Relaxed structures from a DFT study of an adatom of Ni on free-standing monolayer GaS

They can include metastable forms and reference structures, such as a clean host or a free molecule. Learned potentials proposed many of the starting structures, and made any amorphous part.

A slab (Ga72NiS72, charge +2), relaxed in HSE06:
145
Lattice="21.5908 0 0 -10.7954 18.6982 0 0 0 21" pbc="T T F"
S 0.01 2.168 7.624
S 8.923 17.606 7.624
S -8.957 17.636 7.712
S 3.624 2.093 7.773
S 7.215 2.079 7.797
S 10.802 2.075 7.81
S 14.391 2.076 7.804
S 17.991 2.078 7.839
S -1.805 5.216 7.812
S 1.808 5.223 7.776
S 5.409 5.204 7.785
S 9.005 5.193 7.799
S 12.599 5.191 7.808
S 16.193 5.197 7.803
S -3.601 8.315 7.814
S -0.003 8.324 7.8
S 3.599 8.319 7.797
S 7.198 8.309 7.795
S 10.8 8.303 7.799
S 14.399 8.306 7.81
S -5.397 11.425 7.815
S -1.805 11.431 7.816
S 1.793 11.43 7.807
S 5.391 11.422 7.797
S 8.992 11.411 7.785
S 12.602 11.41 7.796
S -7.189 14.53 7.824
S -3.598 14.543 7.814
S -0.006 14.546 7.816
S 3.585 14.539 7.8
S 7.176 14.52 7.776
S 10.795 14.513 7.771
S -5.383 17.659 7.825
S -1.797 17.66 7.815
S 1.794 17.659 7.815
S 5.376 17.653 7.813
Ga 21.541 0.029 8.44
Ga 3.608 0.018 8.793
Ga -1.769 3.132 8.797
Ga 1.814 3.144 8.781
Ga 5.439 3.143 8.849
Ga 10.793 12.416 8.849
Ga 8.98 15.555 8.78
Ga 12.583 15.563 8.792
Ga 7.199 18.664 8.797
Ga 7.225 0.017 8.88
Ga 10.796 0.004 8.884
Ga 14.37 0.009 8.879
Ga 9.013 3.125 8.872
Ga 12.591 3.121 8.877
Ga 16.156 3.138 8.872
Ga 7.212 6.238 8.862
Ga 10.8 6.23 8.871
Ga 14.388 6.234 8.877
Ga 17.973 6.249 8.879
Ga 0.011 6.26 8.857
Ga 3.619 6.25 8.856
Ga 5.401 9.347 8.866
Ga 8.999 9.333 8.862
Ga 12.595 9.33 8.871
Ga 16.19 9.347 8.883
Ga -1.801 9.356 8.88
Ga 1.801 9.357 8.87
Ga 7.192 12.439 8.856
Ga 14.393 12.432 8.88
Ga -3.599 12.463 8.886
Ga -0.003 12.467 8.881
Ga 3.592 12.46 8.87
Ga -5.38 15.571 8.878
Ga -1.797 15.583 8.886
Ga 1.792 15.58 8.88
Ga 5.379 15.558 8.857
Ga 21.463 0.075 10.848
Ga 1.88 3.167 11.248
Ga 8.994 15.486 11.248
Ga 7.223 0.022 11.343
Ga 10.795 0.005 11.348
Ga 14.371 0.011 11.342
Ga 17.94 0.019 11.286
Ga 3.677 0.094 11.282
Ga 9.016 3.128 11.337
Ga 12.588 3.122 11.343
Ga 16.139 3.147 11.332
Ga 5.462 3.161 11.313
Ga 19.749 3.153 11.285
Ga 0.011 6.25 11.317
Ga 7.215 6.242 11.327
Ga 10.799 6.231 11.335
Ga 14.385 6.235 11.343
Ga 17.972 6.247 11.342
Ga 3.621 6.25 11.32
Ga 5.402 9.346 11.329
Ga 8.997 9.329 11.327
Ga 12.594 9.326 11.336
Ga 16.189 9.347 11.348
Ga -1.799 9.353 11.343
Ga 1.801 9.354 11.334
Ga 7.193 12.437 11.32
Ga 10.789 12.387 11.312
Ga 14.388 12.432 11.343
Ga -3.602 12.467 11.349
Ga -0.002 12.467 11.344
Ga 3.595 12.462 11.334
Ga 12.552 15.466 11.281
Ga -5.397 15.581 11.336
Ga -1.802 15.584 11.349
Ga 1.795 15.58 11.343
Ga 5.389 15.564 11.317
S -9.166 17.756 12.119
S 0.068 1.976 12.27
S 18 2.073 12.344
S 9.12 17.651 12.27
S 3.621 2.116 12.367
S 7.207 2.092 12.409
S 10.799 2.08 12.414
S 14.393 2.078 12.42
S -1.786 5.175 12.381
S 1.806 5.18 12.374
S 5.408 5.207 12.398
S 9 5.198 12.404
S 12.595 5.194 12.411
S 16.192 5.195 12.42
S -3.596 8.308 12.415
S 0.003 8.303 12.404
S 3.6 8.309 12.398
S 7.198 8.309 12.4
S 10.794 8.305 12.404
S 14.393 8.306 12.414
S -5.405 11.43 12.419
S -1.803 11.428 12.413
S 1.8 11.426 12.406
S 5.4 11.426 12.398
S 8.99 11.411 12.398
S 12.587 11.411 12.409
S -0.004 14.546 12.413
S 3.607 14.544 12.404
S 7.213 14.544 12.374
S 10.773 14.504 12.367
S -7.232 14.561 12.384
S -3.616 14.553 12.416
S -5.431 17.68 12.384
S -1.806 17.664 12.419
S 1.802 17.658 12.416
S 5.421 17.657 12.381
Ni -10.708 18.646 13.376

A slab (Ga72NiS72, charge +1, net moment 1 μB), relaxed in HSE06:
145
Lattice="21.5908 0 0 -10.7954 18.6982 0 0 0 21" pbc="T T F"
S 0.019 2.092 7.608
S 17.973 2.092 7.607
S -1.799 5.225 7.624
S -8.965 17.643 7.618
S 5.368 17.643 7.617
S 8.996 17.644 7.614
S 3.605 2.083 7.674
S 7.199 2.08 7.674
S 10.794 2.08 7.674
S 14.388 2.083 7.674
S 1.807 5.196 7.676
S 5.402 5.197 7.677
S 8.996 5.196 7.678
S 12.591 5.196 7.677
S 16.185 5.196 7.676
S -3.602 8.317 7.667
S 0.004 8.317 7.667
S 3.602 8.311 7.677
S 7.199 8.311 7.679
S 10.794 8.311 7.679
S 14.391 8.311 7.676
S -5.399 11.425 7.672
S -1.799 11.427 7.669
S 1.801 11.426 7.672
S 5.4 11.426 7.677
S 8.996 11.424 7.68
S 12.592 11.426 7.677
S -7.193 14.536 7.667
S -3.597 14.541 7.668
S -0.002 14.541 7.668
S 3.594 14.536 7.666
S 7.2 14.538 7.678
S 10.793 14.538 7.678
S -5.388 17.658 7.665
S -1.799 17.66 7.67
S 1.79 17.658 7.665
Ga -1.8 3.134 8.618
Ga -10.773 18.694 8.611
Ga 7.175 18.694 8.612
Ga 7.203 0.002 8.737
Ga 10.79 0.002 8.737
Ga 1.803 3.118 8.718
Ga 5.409 3.123 8.741
Ga 8.996 3.12 8.742
Ga 12.583 3.123 8.741
Ga 16.19 3.118 8.719
Ga -3.601 6.243 8.72
Ga 0.003 6.243 8.72
Ga 3.61 6.239 8.743
Ga 7.201 6.235 8.745
Ga 10.792 6.235 8.745
Ga 14.383 6.239 8.743
Ga 5.401 9.348 8.744
Ga 8.996 9.345 8.747
Ga 12.592 9.348 8.744
Ga -5.401 9.352 8.739
Ga -1.799 9.353 8.733
Ga 1.803 9.352 8.739
Ga -7.195 12.46 8.739
Ga -3.598 12.465 8.736
Ga 0 12.465 8.736
Ga 3.597 12.461 8.739
Ga 7.197 12.454 8.744
Ga 10.795 12.454 8.744
Ga -8.986 15.577 8.718
Ga -5.392 15.579 8.731
Ga -1.799 15.581 8.735
Ga 1.794 15.579 8.732
Ga 5.388 15.577 8.718
Ga 8.996 15.585 8.715
Ga -7.185 18.695 8.717
Ga 3.587 18.694 8.717
Ga -1.8 3.172 11.068
Ga -10.733 18.672 11.058
Ga 7.135 18.674 11.059
Ga 3.614 -0.002 11.181
Ga 7.202 0.001 11.199
Ga 10.791 0.001 11.199
Ga 1.87 3.149 11.194
Ga 5.419 3.124 11.204
Ga 8.996 3.119 11.205
Ga 12.575 3.124 11.204
Ga 16.125 3.149 11.195
Ga -3.605 6.242 11.183
Ga 0.007 6.242 11.182
Ga 3.615 6.244 11.206
Ga 7.202 6.235 11.208
Ga 10.791 6.235 11.208
Ga 14.378 6.243 11.206
Ga 5.401 9.347 11.207
Ga 8.996 9.343 11.21
Ga 12.592 9.347 11.207
Ga -5.4 9.351 11.201
Ga -1.799 9.351 11.195
Ga 1.802 9.351 11.201
Ga 7.194 12.446 11.208
Ga 10.798 12.446 11.207
Ga -7.195 12.461 11.201
Ga -3.598 12.464 11.198
Ga 0 12.464 11.199
Ga 3.597 12.462 11.201
Ga 8.996 15.495 11.191
Ga -8.987 15.573 11.181
Ga -5.393 15.579 11.194
Ga -1.799 15.581 11.198
Ga 1.795 15.579 11.193
Ga 5.388 15.574 11.181
Ga 3.583 18.696 11.18
S 18.035 2.05 12.186
S -0.041 2.052 12.183
S -1.799 5.175 12.233
S -9.009 17.669 12.235
S 5.411 17.669 12.234
S 8.996 17.728 12.162
S 3.611 2.07 12.27
S 7.201 2.075 12.273
S 10.792 2.075 12.273
S 14.383 2.07 12.269
S 1.799 5.199 12.269
S 5.401 5.194 12.276
S 8.996 5.193 12.276
S 12.592 5.194 12.276
S 16.194 5.199 12.269
S -3.597 8.304 12.262
S -0.001 8.304 12.261
S 3.598 8.313 12.275
S 7.197 8.311 12.277
S 10.796 8.31 12.277
S 14.394 8.313 12.274
S -5.397 11.427 12.268
S -1.799 11.424 12.265
S 1.798 11.427 12.268
S 5.395 11.427 12.275
S 8.996 11.425 12.279
S 12.598 11.427 12.275
S -7.2 14.547 12.261
S -3.6 14.543 12.264
S 0.001 14.543 12.264
S 3.602 14.548 12.261
S 7.189 14.544 12.271
S 10.804 14.544 12.271
S -5.401 17.659 12.26
S -1.799 17.657 12.267
S 1.803 17.659 12.26
Ni 19.805 1.039 13.393

A slab (Ga72NiS72), relaxed in HSE06:
145
Lattice="21.5908 0 0 -10.7954 18.6982 0 0 0 21" pbc="T T F"
S 7.188 2.074 8.14
S 10.787 2.074 8.14
S -1.808 5.197 8.15
S 5.387 5.191 8.137
S 8.987 5.191 8.134
S 12.588 5.191 8.136
S 3.587 8.31 8.139
S 7.187 8.309 8.132
S 10.788 8.309 8.132
S 14.388 8.31 8.138
S -5.404 11.426 8.146
S -1.808 11.425 8.149
S 1.789 11.426 8.146
S 5.386 11.426 8.136
S 8.988 11.427 8.133
S 12.589 11.426 8.136
S -3.607 14.542 8.149
S -0.009 14.542 8.149
S 7.183 14.544 8.149
S 10.793 14.544 8.149
S -9 17.656 8.148
S -1.808 17.657 8.148
S 5.385 17.656 8.146
S -0.021 2.07 8.193
S 3.59 2.071 8.153
S 14.385 2.071 8.152
S 17.997 2.069 8.193
S 1.786 5.195 8.153
S 16.19 5.196 8.153
S -3.606 8.306 8.156
S -0.01 8.306 8.156
S -7.206 14.544 8.155
S 3.591 14.544 8.154
S -5.408 17.659 8.156
S 1.793 17.659 8.156
S 8.988 17.673 8.191
Ga 7.19 0 9.214
Ga 10.785 0 9.213
Ga 1.794 3.117 9.208
Ga 5.394 3.116 9.209
Ga 8.988 3.115 9.203
Ga 12.581 3.117 9.208
Ga 16.181 3.117 9.207
Ga -0.013 6.231 9.228
Ga 3.594 6.234 9.208
Ga 7.189 6.231 9.199
Ga 10.786 6.231 9.198
Ga 14.381 6.235 9.208
Ga 17.989 6.231 9.227
Ga -1.808 9.349 9.219
Ga 1.793 9.349 9.212
Ga 5.389 9.347 9.201
Ga 8.988 9.347 9.197
Ga 12.586 9.348 9.201
Ga 16.183 9.349 9.212
Ga -3.607 12.464 9.214
Ga -0.009 12.464 9.214
Ga 3.59 12.462 9.211
Ga 7.187 12.459 9.204
Ga 10.788 12.459 9.204
Ga 14.385 12.462 9.211
Ga -5.405 15.58 9.218
Ga -1.808 15.58 9.215
Ga 1.789 15.58 9.218
Ga 5.387 15.585 9.224
Ga 8.988 15.576 9.203
Ga 12.588 15.585 9.225
Ga -10.782 18.684 9.249
Ga -7.208 18.693 9.227
Ga 3.593 18.693 9.226
Ga 7.166 18.684 9.249
Ga -1.808 3.14 9.251
Ga 3.593 -0.002 11.692
Ga 7.193 0 11.675
Ga 10.783 0 11.674
Ga 14.383 -0.002 11.692
Ga 1.816 3.13 11.66
Ga 5.401 3.118 11.67
Ga 8.988 3.116 11.665
Ga 12.574 3.118 11.669
Ga 16.159 3.13 11.659
Ga -1.808 3.179 11.71
Ga -0.007 6.234 11.693
Ga 3.599 6.24 11.669
Ga 7.191 6.233 11.66
Ga 10.785 6.233 11.66
Ga 14.377 6.241 11.669
Ga 17.982 6.234 11.693
Ga 5.39 9.347 11.663
Ga 8.988 9.345 11.658
Ga 12.585 9.347 11.662
Ga -1.808 9.351 11.68
Ga 1.794 9.351 11.673
Ga 16.181 9.35 11.673
Ga -3.607 12.464 11.676
Ga -0.009 12.464 11.676
Ga 3.59 12.46 11.672
Ga 7.185 12.452 11.665
Ga 10.791 12.452 11.665
Ga 14.386 12.46 11.672
Ga -5.404 15.579 11.679
Ga -1.808 15.58 11.676
Ga 1.788 15.579 11.679
Ga 5.388 15.578 11.69
Ga 8.987 15.55 11.655
Ga 12.587 15.578 11.69
Ga -10.749 18.664 11.708
Ga 7.133 18.664 11.708
Ni 19.781 1.035 12.735
S 3.608 2.085 12.739
S 7.195 2.079 12.738
S 10.78 2.079 12.737
S 14.367 2.085 12.738
S 1.808 5.204 12.739
S 5.397 5.197 12.732
S 8.988 5.195 12.727
S 12.579 5.197 12.731
S 16.167 5.204 12.738
S -3.611 8.318 12.744
S -0.004 8.318 12.744
S 3.596 8.314 12.736
S 7.19 8.308 12.726
S 10.785 8.309 12.725
S 14.379 8.314 12.736
S -5.406 11.426 12.74
S -1.808 11.428 12.743
S 1.791 11.426 12.74
S 5.388 11.418 12.734
S 8.988 11.417 12.728
S 12.587 11.418 12.734
S -7.201 14.534 12.742
S -3.605 14.54 12.743
S -0.01 14.54 12.743
S 3.586 14.534 12.742
S 7.187 14.52 12.735
S 10.788 14.52 12.735
S -5.397 17.657 12.744
S -1.807 17.658 12.741
S 1.782 17.657 12.743
S -1.808 5.225 12.792
S -8.977 17.641 12.79
S 5.362 17.641 12.791
S 0.096 2.136 12.868
S 17.878 2.138 12.868
S 8.989 17.534 12.866

A slab (Ga72NiS72, net moment 2 μB), relaxed in HSE06:
145
Lattice="21.5908 0 0 -10.7954 18.6982 0 0 0 21" pbc="T T F"
S 0.002 2.108 7.514
S 3.607 2.08 7.523
S 17.99 2.079 7.533
S 1.796 5.207 7.547
S 7.184 14.539 7.548
S 10.797 14.533 7.522
S -8.974 17.646 7.525
S 8.97 17.642 7.516
S 7.2 2.076 7.558
S 10.797 2.076 7.56
S 14.395 2.075 7.56
S -1.797 5.202 7.554
S 5.397 5.197 7.555
S 8.998 5.193 7.557
S 12.597 5.193 7.559
S 16.196 5.194 7.56
S -3.598 8.312 7.562
S -0.001 8.315 7.563
S 3.597 8.314 7.557
S 7.196 8.31 7.555
S 10.797 8.309 7.557
S 14.396 8.309 7.559
S -5.397 11.426 7.561
S -1.8 11.429 7.56
S 1.796 11.429 7.559
S 5.394 11.426 7.557
S 8.993 11.425 7.554
S 12.597 11.425 7.557
S -7.191 14.542 7.555
S -3.598 14.543 7.565
S -0.002 14.543 7.561
S 3.594 14.542 7.563
S -5.394 17.655 7.557
S -1.799 17.659 7.562
S 1.798 17.658 7.562
S 5.392 17.653 7.556
Ga 21.585 0.004 8.478
Ga 3.607 0.011 8.606
Ga 7.198 0.001 8.625
Ga 10.795 -0.001 8.627
Ga 14.393 -0.001 8.626
Ga 17.984 0.003 8.609
Ga 1.815 3.126 8.6
Ga 5.395 3.116 8.613
Ga 8.999 3.116 8.623
Ga 12.596 3.115 8.625
Ga 16.2 3.112 8.618
Ga 19.786 3.122 8.607
Ga -3.597 6.234 8.625
Ga 0 6.235 8.623
Ga 3.598 6.236 8.62
Ga 7.198 6.233 8.62
Ga 10.797 6.232 8.623
Ga 14.396 6.232 8.624
Ga -5.397 9.349 8.627
Ga 5.397 9.35 8.623
Ga 8.996 9.348 8.62
Ga 12.596 9.347 8.623
Ga -1.8 9.354 8.628
Ga 1.799 9.354 8.626
Ga -7.197 12.464 8.624
Ga -3.597 12.465 8.628
Ga -0.002 12.466 8.628
Ga 3.594 12.464 8.626
Ga 7.194 12.464 8.62
Ga 10.794 12.468 8.612
Ga -5.399 15.582 8.626
Ga -1.798 15.581 8.629
Ga 1.795 15.58 8.628
Ga 5.396 15.58 8.624
Ga 8.996 15.562 8.6
Ga 12.59 15.568 8.604
Ga 21.573 0.014 10.917
Ga 3.618 0.021 11.069
Ga 7.198 0.003 11.087
Ga 14.394 -0.001 11.088
Ga -1.796 3.129 11.07
Ga 1.806 3.143 11.06
Ga 5.399 3.121 11.076
Ga 8.998 3.117 11.085
Ga 12.597 3.115 11.086
Ga 16.198 3.113 11.081
Ga -3.598 6.234 11.087
Ga 0.001 6.229 11.083
Ga 3.601 6.238 11.082
Ga 7.199 6.234 11.082
Ga 10.797 6.231 11.085
Ga 14.396 6.231 11.086
Ga -5.396 9.35 11.088
Ga 8.996 9.346 11.082
Ga 12.595 9.346 11.084
Ga -1.801 9.353 11.088
Ga 1.8 9.353 11.087
Ga 5.396 9.35 11.084
Ga -3.599 12.466 11.089
Ga -0.002 12.467 11.09
Ga 3.596 12.463 11.087
Ga 7.194 12.461 11.082
Ga 10.792 12.46 11.075
Ga 14.393 12.463 11.086
Ga -5.408 15.588 11.085
Ga -1.8 15.583 11.09
Ga 1.795 15.582 11.089
Ga 5.402 15.583 11.084
Ga 8.979 15.561 11.061
Ga 12.587 15.553 11.067
Ga 0 18.696 11.089
Ga 7.187 18.692 11.072
S 0.015 2.039 12.142
S 3.597 2.089 12.144
S 7.195 2.08 12.148
S 14.399 2.076 12.15
S 18.002 2.074 12.143
S 5.398 5.196 12.145
S 8.997 5.194 12.15
S 16.196 5.191 12.149
S 0 8.31 12.148
S 7.197 8.31 12.148
S 10.795 8.309 12.15
S 8.994 11.425 12.145
S 12.592 11.426 12.147
S 3.599 14.544 12.149
S 10.786 14.537 12.143
S -9.033 17.678 12.12
S 9.039 17.664 12.14
S 10.797 2.078 12.152
S -1.798 5.192 12.152
S 1.805 5.199 12.151
S 12.596 5.193 12.152
S -3.598 8.311 12.155
S 3.599 8.313 12.152
S 14.394 8.309 12.151
S -5.399 11.427 12.155
S -1.801 11.429 12.157
S 1.797 11.428 12.155
S 5.396 11.424 12.152
S -7.207 14.544 12.151
S -3.606 14.547 12.15
S -0.003 14.543 12.157
S 7.196 14.536 12.151
S -5.405 17.667 12.152
S -1.801 17.661 12.156
S 1.799 17.659 12.155
S 5.401 17.66 12.153
Ni -10.753 18.662 13.486

A slab (Ga72NiS72, charge -1, net moment 1 μB), relaxed in HSE06:
145
Lattice="21.5908 0 0 -10.7954 18.6982 0 0 0 21" pbc="T T F"
S -1.796 5.288 7.884
S 17.963 2.046 7.972
S -0.013 2.066 8.017
S 7.184 2.08 8.005
S 10.793 2.079 7.998
S 5.382 5.192 8.008
S 8.99 5.191 7.999
S 12.596 5.192 7.992
S 16.199 5.179 8.023
S -3.606 8.344 7.981
S 0.005 8.334 7.991
S 3.591 8.304 8.005
S 7.191 8.306 7.995
S 10.791 8.307 7.989
S 14.392 8.308 7.985
S -5.406 11.446 7.979
S -1.802 11.45 7.987
S 1.8 11.441 7.988
S 5.396 11.428 7.997
S 8.992 11.425 7.999
S 12.588 11.43 7.994
S 7.203 14.549 8.018
S 10.781 14.55 8.017
S -7.209 14.559 7.999
S -3.609 14.562 7.999
S -0.001 14.559 7.998
S 3.6 14.553 8
S -5.418 17.671 8.018
S -1.806 17.671 8.005
S 1.805 17.669 8.01
S 3.572 2.077 8.052
S 14.408 2.08 8.051
S 1.783 5.174 8.068
S -9.034 17.682 8.102
S 5.417 17.667 8.066
S 9.001 17.681 8.138
Ga -1.841 3.208 8.963
Ga -3.578 6.252 9.037
Ga -5.405 9.367 9.046
Ga 3.59 0.012 9.128
Ga 7.183 0.006 9.075
Ga 10.795 0.005 9.07
Ga 5.379 3.114 9.087
Ga 8.988 3.111 9.065
Ga 12.591 3.119 9.074
Ga 16.237 3.102 9.116
Ga -0.025 6.24 9.081
Ga 3.588 6.227 9.093
Ga 7.184 6.226 9.065
Ga 10.796 6.227 9.058
Ga 14.397 6.23 9.063
Ga 5.39 9.346 9.061
Ga 8.991 9.344 9.058
Ga 12.593 9.347 9.052
Ga -1.796 9.366 9.051
Ga 1.796 9.362 9.061
Ga -7.203 12.478 9.054
Ga -3.606 12.48 9.053
Ga 0 12.478 9.056
Ga 3.596 12.473 9.059
Ga 7.194 12.466 9.069
Ga 10.789 12.468 9.068
Ga -5.411 15.595 9.074
Ga -1.805 15.593 9.064
Ga 1.802 15.591 9.07
Ga 5.399 15.575 9.09
Ga 8.994 15.575 9.125
Ga 12.582 15.577 9.095
Ga 3.601 18.696 9.107
Ga 17.989 0.038 9.178
Ga -0.013 0.061 9.217
Ga 1.738 3.097 9.164
Ga -1.36 3.461 11.323
Ga 7.188 0.004 11.538
Ga 10.794 0.003 11.532
Ga 5.379 3.108 11.544
Ga 8.991 3.11 11.526
Ga 12.592 3.114 11.529
Ga 7.187 6.226 11.526
Ga 10.8 6.226 11.519
Ga 14.404 6.227 11.522
Ga -3.582 6.271 11.5
Ga -0.008 6.288 11.544
Ga 5.391 9.345 11.521
Ga 8.993 9.338 11.518
Ga 12.597 9.34 11.512
Ga -5.404 9.37 11.504
Ga -1.798 9.377 11.514
Ga 1.8 9.376 11.521
Ga -7.193 12.462 11.515
Ga -3.605 12.479 11.514
Ga -0.002 12.479 11.518
Ga 3.592 12.467 11.519
Ga 7.191 12.452 11.53
Ga 10.794 12.452 11.529
Ga 12.606 15.542 11.547
Ga -5.405 15.59 11.537
Ga -1.804 15.591 11.524
Ga 1.797 15.586 11.533
Ga 5.383 15.55 11.545
Ga 3.589 0.016 11.588
Ga 17.974 0.04 11.65
Ga 1.62 3.135 11.626
Ga 16.275 3.097 11.587
Ga 3.591 6.233 11.552
Ga 8.993 15.541 11.583
Ga 3.601 18.689 11.566
Ga 0.005 0.05 11.7
S 3.61 2.1 12.608
S 7.203 2.08 12.599
S 10.789 2.08 12.596
S 14.378 2.089 12.587
S 5.401 5.197 12.605
S 8.997 5.194 12.583
S 12.597 5.198 12.59
S 16.214 5.221 12.577
S 1.787 5.252 12.628
S -1.813 5.355 12.64
S 3.596 8.329 12.593
S 7.194 8.307 12.586
S 10.796 8.305 12.58
S 14.397 8.314 12.576
S -3.613 8.359 12.567
S 0.007 8.39 12.601
S -5.399 11.435 12.582
S 1.797 11.448 12.589
S 5.388 11.419 12.587
S 8.993 11.407 12.589
S 12.601 11.412 12.58
S -1.806 11.454 12.58
S -7.179 14.511 12.606
S -3.599 14.548 12.588
S 3.577 14.522 12.603
S 7.177 14.502 12.623
S 10.805 14.5 12.625
S -0.007 14.55 12.589
S -8.958 17.57 12.625
S 5.357 17.586 12.623
S -5.386 17.654 12.617
S -1.801 17.662 12.594
S 1.781 17.656 12.609
S 8.978 17.595 12.66
S 17.743 1.93 12.928
Ni 19.857 1.909 12.898
S 0.352 1.847 13.116

A slab (Ga72NiS72, charge -1, net moment 1 μB), relaxed in HSE06:
145
Lattice="21.5908 0 0 -10.7954 18.6982 0 0 0 21" pbc="T T F"
S -1.798 5.229 8.045
S -8.967 17.644 8.048
S 5.362 17.638 8.036
S 3.588 2.076 8.126
S 7.195 2.074 8.09
S 10.796 2.074 8.089
S 14.403 2.076 8.122
S 1.793 5.185 8.125
S 5.395 5.192 8.09
S 8.996 5.192 8.087
S 12.598 5.192 8.088
S 16.2 5.187 8.123
S -3.599 8.31 8.104
S 0.002 8.31 8.105
S 3.595 8.31 8.09
S 7.196 8.311 8.087
S 10.798 8.311 8.087
S 14.398 8.311 8.089
S -5.397 11.427 8.098
S -1.799 11.427 8.096
S 1.799 11.427 8.098
S 5.395 11.429 8.09
S 8.997 11.431 8.089
S 12.598 11.43 8.089
S -7.197 14.543 8.105
S -3.598 14.543 8.096
S -0.002 14.542 8.095
S 3.598 14.541 8.103
S 7.2 14.551 8.122
S 10.793 14.553 8.124
S -5.398 17.661 8.105
S -1.8 17.659 8.098
S 1.797 17.66 8.103
S -0.015 2.069 8.158
S 18.005 2.069 8.153
S 8.996 17.674 8.154
Ga 7.195 -0.001 9.164
Ga 10.797 -0.001 9.163
Ga 1.78 3.106 9.208
Ga 5.397 3.115 9.165
Ga 8.996 3.112 9.153
Ga 12.594 3.114 9.162
Ga 16.209 3.106 9.203
Ga -1.802 3.155 9.208
Ga -3.574 6.223 9.17
Ga -0.022 6.223 9.171
Ga 3.597 6.233 9.165
Ga 7.194 6.231 9.152
Ga 10.799 6.231 9.151
Ga 14.396 6.234 9.162
Ga -5.395 9.348 9.163
Ga -1.799 9.348 9.164
Ga 1.798 9.348 9.164
Ga 5.394 9.351 9.153
Ga 8.997 9.353 9.151
Ga 12.599 9.352 9.153
Ga -7.197 12.468 9.164
Ga -3.597 12.466 9.162
Ga -0.001 12.466 9.162
Ga 3.598 12.467 9.163
Ga 7.195 12.466 9.163
Ga 10.797 12.467 9.163
Ga -8.993 15.608 9.171
Ga -5.398 15.583 9.165
Ga -1.799 15.581 9.162
Ga 1.799 15.582 9.163
Ga 5.393 15.607 9.167
Ga 8.995 15.601 9.203
Ga -10.765 18.678 9.211
Ga -7.217 18.684 9.172
Ga 3.618 18.682 9.167
Ga 7.157 18.675 9.2
Ga 7.196 0 11.624
Ga 10.799 0 11.623
Ga 5.402 3.114 11.623
Ga 8.996 3.113 11.614
Ga 12.589 3.113 11.62
Ga -3.581 6.217 11.638
Ga -0.015 6.218 11.639
Ga 3.599 6.238 11.622
Ga 7.195 6.232 11.612
Ga 10.798 6.232 11.611
Ga 14.394 6.24 11.62
Ga -5.396 9.348 11.624
Ga -1.798 9.349 11.625
Ga 1.799 9.348 11.624
Ga 5.395 9.351 11.615
Ga 8.997 9.352 11.611
Ga 12.599 9.351 11.614
Ga -7.197 12.467 11.624
Ga -3.596 12.466 11.623
Ga -0.001 12.467 11.623
Ga 3.6 12.468 11.624
Ga 7.192 12.462 11.621
Ga 10.802 12.462 11.621
Ga -9.001 15.604 11.639
Ga -5.397 15.582 11.626
Ga -1.798 15.58 11.623
Ga 1.8 15.582 11.624
Ga 5.405 15.606 11.635
Ga -7.216 18.693 11.64
Ga 3.623 18.692 11.635
Ga 7.19 18.695 11.65
Ga -1.807 3.131 11.659
Ga 1.767 3.097 11.668
Ga 16.221 3.101 11.663
Ga 8.997 15.615 11.664
Ga -10.785 18.686 11.661
Ni 19.788 1.04 12.6
S 3.624 2.078 12.69
S 7.206 2.079 12.688
S 10.788 2.079 12.687
S 14.368 2.078 12.685
S -1.797 5.211 12.746
S 1.812 5.215 12.689
S 5.404 5.197 12.684
S 8.997 5.195 12.675
S 12.59 5.197 12.682
S 16.179 5.217 12.686
S -3.598 8.316 12.687
S 0.001 8.317 12.688
S 3.604 8.317 12.688
S 7.198 8.31 12.675
S 10.796 8.31 12.674
S 14.389 8.317 12.687
S -5.395 11.427 12.687
S -1.799 11.429 12.69
S 1.799 11.429 12.687
S 5.395 11.419 12.688
S 8.997 11.421 12.682
S 12.599 11.419 12.687
S -7.191 14.54 12.688
S -3.595 14.542 12.69
S -0.001 14.542 12.69
S 3.595 14.542 12.686
S 7.184 14.521 12.686
S 10.809 14.519 12.687
S -8.979 17.651 12.747
S -5.391 17.657 12.689
S -1.798 17.658 12.687
S 1.797 17.657 12.685
S 5.389 17.654 12.742
S 0.133 2.151 12.964
S 17.858 2.165 12.962
S 9.007 17.501 12.961
